Relaxed structures from a DFT study of SiH4 adsorbed on bare GaP(110)

They can include metastable forms and reference structures, such as a clean host or a free molecule. Learned potentials proposed many of the starting structures, and made any amorphous part.

A slab (Ga30H4P30Si), relaxed in r2SCAN+rVV10 with the first 24 atoms held:
65
Lattice="11.5331 0 0 0 10.8735 0 0 0 25" pbc="T T F"
P 1.923 1.507 5
P 5.767 1.509 5
P 9.61 1.507 5
P 1.922 6.945 5.001
P 5.767 6.945 5
P 9.611 6.945 5.001
Ga 0 0.376 5.609
Ga 3.845 0.375 5.609
Ga 7.688 0.375 5.609
Ga 0 5.812 5.609
Ga 3.845 5.813 5.609
Ga 7.689 5.813 5.609
Ga 1.923 2.694 7.054
Ga 5.767 2.695 7.055
Ga 9.611 2.694 7.054
P 0 4.058 7.123
P 3.844 4.06 7.124
P 7.689 4.06 7.124
Ga 1.922 8.131 7.055
Ga 5.767 8.131 7.055
Ga 9.611 8.131 7.055
P 0 9.496 7.125
P 3.844 9.496 7.125
P 7.689 9.496 7.125
Ga 3.846 0 9.047
Ga 7.688 0 9.048
Ga 11.531 0.003 9.046
P 1.922 1.379 9.045
P 5.767 1.381 9.046
P 9.609 1.383 9.047
Ga 0.001 5.438 9.047
Ga 3.845 5.443 9.043
Ga 7.689 5.439 9.047
P 1.922 6.819 9.046
P 5.768 6.819 9.047
P 9.611 6.818 9.047
Ga 1.929 2.699 11.028
Ga 5.761 2.699 11.032
Ga 9.611 2.699 11.035
P 0.002 4.061 10.973
P 3.843 4.066 10.951
P 7.687 4.06 10.972
Ga 1.923 8.13 11.037
Ga 5.767 8.117 11.048
Ga 9.611 8.135 11.036
P 0.001 9.497 10.966
P 3.848 9.489 10.966
P 7.685 9.493 10.971
Ga 3.854 0.366 12.48
Ga 7.692 0.375 12.484
Ga 11.53 0.374 12.483
Ga 7.684 5.811 12.493
Ga 11.531 5.817 12.49
Ga 3.836 5.741 12.565
P 1.93 1.499 13.082
P 5.768 1.508 13.091
P 9.613 1.511 13.094
P 5.761 6.935 13.101
P 9.607 6.947 13.093
P 1.918 6.953 13.086
H 3.775 4.302 14.019
H 1.671 4.269 15.215
Si 3.136 4.22 15.387
H 3.593 2.95 15.987
H 3.623 5.39 16.151

A slab (Ga30H4P30Si), relaxed in r2SCAN+rVV10 with the first 24 atoms held:
65
Lattice="11.5331 0 0 0 10.8735 0 0 0 25" pbc="T T F"
P 1.923 1.507 5
P 5.767 1.509 5
P 9.61 1.507 5
P 1.922 6.945 5.001
P 5.767 6.945 5
P 9.611 6.945 5.001
Ga 0 0.376 5.609
Ga 3.845 0.375 5.609
Ga 7.688 0.375 5.609
Ga 0 5.812 5.609
Ga 3.845 5.813 5.609
Ga 7.689 5.813 5.609
Ga 1.923 2.694 7.054
Ga 5.767 2.695 7.055
Ga 9.611 2.694 7.054
P 0 4.058 7.123
P 3.844 4.06 7.124
P 7.689 4.06 7.124
Ga 1.922 8.131 7.055
Ga 5.767 8.131 7.055
Ga 9.611 8.131 7.055
P 0 9.496 7.125
P 3.844 9.496 7.125
P 7.689 9.496 7.125
Ga 0 0.002 9.048
Ga 3.844 0.006 9.043
Ga 7.688 0.003 9.048
P 1.921 1.382 9.047
P 5.767 1.383 9.046
P 9.611 1.382 9.047
Ga 0 5.436 9.047
Ga 3.843 5.437 9.047
Ga 7.691 5.439 9.046
P 1.921 6.816 9.046
P 5.767 6.815 9.045
P 9.613 6.819 9.047
Ga 1.922 2.681 11.048
Ga 5.765 2.692 11.038
Ga 9.611 2.698 11.036
P 0.004 4.056 10.97
P 3.84 4.052 10.967
P 7.687 4.06 10.966
Ga 1.927 8.136 11.031
Ga 5.76 8.135 11.028
Ga 9.611 8.136 11.035
P 0.001 9.497 10.972
P 3.845 9.502 10.95
P 7.687 9.497 10.973
Ga 0.005 0.375 12.493
Ga 7.69 0.379 12.491
Ga 3.835 5.803 12.481
Ga 7.691 5.811 12.483
Ga 11.529 5.811 12.483
Ga 3.852 0.304 12.565
P 1.927 1.499 13.1
P 5.771 1.515 13.087
P 9.614 1.51 13.093
P 1.92 6.945 13.09
P 5.759 6.936 13.082
P 9.609 6.948 13.094
H 3.902 9.735 14.017
H 5.988 9.705 15.243
Si 4.521 9.652 15.394
H 4.059 8.379 15.987
H 4.02 10.819 16.154

A slab (Ga30H4P30Si), relaxed in r2SCAN+rVV10 with the first 24 atoms held:
65
Lattice="11.5331 0 0 0 10.8735 0 0 0 25" pbc="T T F"
P 1.923 1.507 5
P 5.767 1.509 5
P 9.61 1.507 5
P 1.922 6.945 5.001
P 5.767 6.945 5
P 9.611 6.945 5.001
Ga 0 0.376 5.609
Ga 3.845 0.375 5.609
Ga 7.688 0.375 5.609
Ga 0 5.812 5.609
Ga 3.845 5.813 5.609
Ga 7.689 5.813 5.609
Ga 1.923 2.694 7.054
Ga 5.767 2.695 7.055
Ga 9.611 2.694 7.054
P 0 4.058 7.123
P 3.844 4.06 7.124
P 7.689 4.06 7.124
Ga 1.922 8.131 7.055
Ga 5.767 8.131 7.055
Ga 9.611 8.131 7.055
P 0 9.496 7.125
P 3.844 9.496 7.125
P 7.689 9.496 7.125
Ga 0 0.002 9.047
Ga 3.845 0.003 9.048
Ga 7.689 0.006 9.043
P 1.923 1.382 9.047
P 5.766 1.383 9.046
P 9.612 1.383 9.047
Ga -0.001 5.436 9.047
Ga 3.842 5.44 9.045
Ga 7.69 5.437 9.047
P 1.92 6.819 9.047
P 5.766 6.815 9.045
P 9.611 6.817 9.046
Ga 1.921 2.699 11.036
Ga 5.767 2.694 11.037
Ga 9.611 2.681 11.048
P 3.846 4.061 10.966
P 7.693 4.052 10.966
P 11.529 4.057 10.97
Ga 1.922 8.136 11.035
Ga 5.773 8.136 11.028
Ga 9.605 8.136 11.032
P 3.846 9.497 10.973
P 7.688 9.502 10.951
P 11.532 9.497 10.972
Ga 3.842 0.38 12.49
Ga 11.528 0.375 12.493
Ga 0.003 5.812 12.483
Ga 3.841 5.811 12.483
Ga 7.698 5.803 12.48
Ga 7.68 0.306 12.564
P 1.918 1.511 13.093
P 5.762 1.517 13.085
P 9.605 1.499 13.101
P 1.924 6.948 13.094
P 5.774 6.936 13.082
P 9.612 6.946 13.091
H 7.616 9.74 14.021
H 5.513 9.708 15.218
Si 6.979 9.661 15.389
H 7.438 8.392 15.992
H 7.466 10.834 16.15
